Relaxed point defects in Pb5Zr2Ti3O15 (Pmm2)

Each is one defect in a periodic cell, named by the atoms that it adds and removes. Nearby atoms may have rearranged, and its site needn't be the most stable one. Unless it was free, the lattice is the bulk crystal's, which may come from another functional.

One O vacancy (O74Pb25Ti15Zr10), relaxed in HSE06:
124
Lattice="7.9148 0 -4.4589 11.8722 0 4.4589 0 -19.6122 0" pbc="T T T"
Pb 7.896 -15.096 -4.362
Pb 7.904 -11.831 -4.364
Pb 7.911 -7.956 -4.437
Pb 7.929 -4.201 -4.448
O 9.903 -7.924 -2.951
O 11.891 -2.175 -2.955
O 10.071 -0.019 -2.985
O 11.9 -17.384 -2.927
O 6.053 -15.451 -2.859
O 11.933 -13.646 -2.872
O 5.922 -11.726 -2.927
O 9.891 -11.738 -2.922
O 11.874 -9.823 -2.913
O 5.919 -7.919 -2.945
O 7.913 -6.056 -2.929
O 11.861 -5.986 -2.883
O 6.009 -4.13 -2.93
O 9.803 -4.121 -2.886
O 7.91 -1.859 -2.915
O 7.904 -17.913 -2.844
O 9.716 -15.454 -2.806
O 7.908 -9.82 -2.84
O 5.654 -0.01 -2.792
Zr 9.892 -17.542 -2.614
Zr 5.938 -17.555 -2.549
Ti 5.735 -13.608 -2.468
Ti 5.927 -9.811 -2.47
Ti 9.891 -9.814 -2.471
Ti 5.934 -6.006 -2.47
Ti 9.901 -6.011 -2.463
Zr 5.926 -2.057 -2.485
Zr 9.911 -2.05 -2.517
Ti 10.115 -13.619 -2.448
O 13.906 -13.646 -0.78
O 5.88 -9.817 -0.751
O 9.92 -9.805 -0.756
O 13.875 -9.817 -0.769
O 17.743 -9.8 -0.753
O 2.011 -13.585 -0.742
O 5.953 -13.609 -0.749
O 9.911 -13.579 -0.729
O 2.036 -9.808 -0.744
O 1.924 -6.001 -0.739
O 5.957 -5.987 -0.749
O 9.88 -6.029 -0.746
O 13.839 -5.985 -0.745
O 9.916 -17.827 -0.643
O 5.858 -17.459 -0.573
O 13.907 -17.431 -0.565
O 9.92 -1.822 -0.574
O 2.012 -17.597 -0.477
O 17.703 -17.638 -0.453
O 5.85 -2.115 -0.544
O 13.882 -2.115 -0.537
O 1.976 -2.033 -0.537
O 17.759 -1.978 -0.515
Pb 8.157 -19.498 -0.114
Pb 4.162 -15.675 -0.1
Pb 11.711 -19.57 -0.047
Pb 11.898 -15.552 0.043
Pb 15.661 -15.612 -0.036
Pb 7.939 -15.489 -0.035
Pb 3.975 -11.658 -0.016
Pb 7.931 -11.689 -0.044
Pb 11.862 -11.677 0.027
Pb 15.797 -11.666 -0.04
Pb 3.947 -7.904 0.016
Pb 7.924 -7.888 0.007
Pb 11.867 -7.907 0.014
Pb 15.832 -7.904 0.017
Pb 4.025 -4.058 -0.002
Pb 7.894 -4.104 0.038
Pb 11.908 -4.088 0.028
Pb 15.786 -4.075 0.016
Pb 0.109 -0.053 -0.001
Pb 4.036 -0.089 -0.044
Pb 15.853 -0.052 0.038
O 7.952 -17.58 1.467
O 11.857 -17.579 1.513
O 6.026 -15.48 1.466
O 9.883 -15.508 1.525
O 13.782 -15.476 1.523
O 7.933 -13.587 1.477
O 5.948 -11.704 1.495
O 9.884 -11.682 1.481
O 13.854 -11.701 1.5
O 7.908 -9.799 1.542
O 15.825 -9.816 1.541
O 5.924 -7.904 1.508
O 9.891 -7.91 1.5
O 13.86 -7.909 1.517
O 11.866 -6.017 1.541
O 5.965 -4.14 1.51
O 9.902 -4.112 1.535
O 13.802 -4.139 1.528
O 15.81 -2.195 1.506
O 7.925 -2.079 1.493
O 11.861 -2.045 1.512
O 5.807 -19.609 1.633
O 9.896 -19.59 1.588
O 13.964 -19.598 1.643
O 15.792 -17.369 1.568
O 11.855 -13.588 1.575
O 15.773 -13.635 1.577
O 11.877 -9.797 1.574
O 7.921 -6.009 1.554
O 15.831 -5.982 1.586
Zr 5.965 -17.578 1.956
Zr 13.836 -17.568 2.046
Ti 5.988 -13.604 1.957
Ti 9.874 -13.592 1.953
Ti 13.81 -13.59 2.005
Ti 5.947 -9.807 1.971
Ti 9.882 -9.801 1.992
Ti 13.851 -9.808 2.001
Ti 5.926 -6.01 1.995
Ti 9.901 -6.004 1.985
Ti 13.845 -6.014 2
Zr 5.962 -2.037 1.983
Zr 9.886 -2.047 2.01
Zr 13.836 -2.038 1.973
Zr 9.897 -17.534 2.087
O 9.792 -13.575 3.665
O 9.929 -6.008 3.705
